Relaxed structures: I41md NbAs(103) on R-3m Sb(0001)

5 cells of NbAs(103) on 8 of Sb(0001), with [35-1] along [41-50]; the film is strained by +0.3% and −4.1% in the plane and +1.2% along its normal. The learned potential PET-MAD placed the film on the substrate, for up to three pairs of terminations. DFT then relaxed up to 6 Å on each side of the interface, with the rest of the substrate held and the rest of the film rigid, and the same atoms of each slab alone.

The strained slab of I41md NbAs(103) alone (50 As and 50 Nb atoms), relaxed in r2SCAN+rVV10:
100
Lattice="-2.1648 11.2488 0 -10.8241 -3.7496 0 0 0 25.6" pbc="T T F"
As -10.03 -0.703 6.883
As -0.937 0.047 6.883
As -8.298 2.297 6.883
As -6.566 5.297 6.883
As -4.834 8.296 6.883
As -5.527 -1.304 7.557
As -3.795 1.697 7.557
As -11.155 3.946 7.557
As -2.063 4.696 7.557
As -9.423 6.946 7.557
Nb -9.462 -3.03 7.787
Nb -7.73 -0.031 7.787
Nb -5.998 2.969 7.787
Nb -4.267 5.968 7.787
Nb -2.534 8.968 7.787
Nb -3.074 -0.719 8.303
Nb -10.434 1.53 8.303
Nb -1.342 2.28 8.303
Nb -8.702 4.53 8.303
Nb -6.971 7.53 8.303
As -8.207 -1.755 9.626
As -6.475 1.244 9.625
As -4.743 4.244 9.626
As -12.104 6.494 9.626
As -3.011 7.244 9.626
Nb -5.789 -1.152 10.22
As -10.953 -0.17 10.235
As -1.861 0.58 10.235
Nb -4.057 1.848 10.22
As -9.221 2.83 10.235
Nb -11.417 4.097 10.22
Nb -2.325 4.847 10.22
As -7.489 5.829 10.235
Nb -9.685 7.097 10.22
As -5.757 8.829 10.235
Nb -10.267 -2.566 10.946
Nb -8.535 0.434 10.946
Nb -6.803 3.434 10.946
Nb -5.072 6.434 10.946
Nb -3.34 9.433 10.946
As -4.579 0.148 12.157
As -11.939 2.398 12.157
As -2.847 3.148 12.157
As -10.207 5.398 12.157
As -8.476 8.398 12.157
As -9.036 -1.276 12.874
Nb -11.251 0.002 12.855
Nb -2.159 0.752 12.855
As -7.304 1.724 12.874
Nb -9.519 3.001 12.855
As -5.572 4.724 12.874
Nb -7.787 6.001 12.855
As -3.841 7.723 12.874
Nb -6.055 9.001 12.855
As -2.109 10.723 12.874
Nb -6.615 -0.675 13.552
Nb -4.883 2.325 13.552
Nb -12.243 4.574 13.552
Nb -3.151 5.324 13.552
Nb -10.511 7.574 13.552
As -10.055 1.31 14.806
As -0.963 2.06 14.806
As -8.323 4.309 14.806
As -6.591 7.309 14.806
As -4.859 10.309 14.806
Nb -9.324 -1.111 15.445
Nb -7.592 1.889 15.445
Nb -5.86 4.888 15.445
Nb -4.128 7.888 15.445
Nb -2.396 10.888 15.445
As -7.069 -2.415 15.459
As -5.337 0.584 15.459
As -3.606 3.584 15.459
As -10.966 5.834 15.459
As -1.874 6.584 15.459
Nb -2.903 1.181 16.393
Nb -10.264 3.43 16.393
Nb -1.171 4.18 16.393
Nb -8.532 6.43 16.393
Nb -6.8 9.43 16.393
As -9.769 -2.852 17.348
As -8.037 0.147 17.348
As -6.306 3.147 17.348
As -4.574 6.147 17.348
As -2.842 9.146 17.348
Nb -7.413 -2.212 17.913
Nb -5.681 0.787 17.913
Nb -3.949 3.787 17.913
Nb -11.31 6.037 17.913
Nb -2.217 6.787 17.913
Nb -10.245 -0.577 18.324
Nb -1.153 0.173 18.324
Nb -8.514 2.423 18.324
Nb -6.782 5.422 18.324
Nb -5.05 8.422 18.324
As -3.635 -0.394 18.602
As -10.995 1.856 18.602
As -1.903 2.606 18.602
As -9.264 4.856 18.602
As -7.532 7.855 18.602
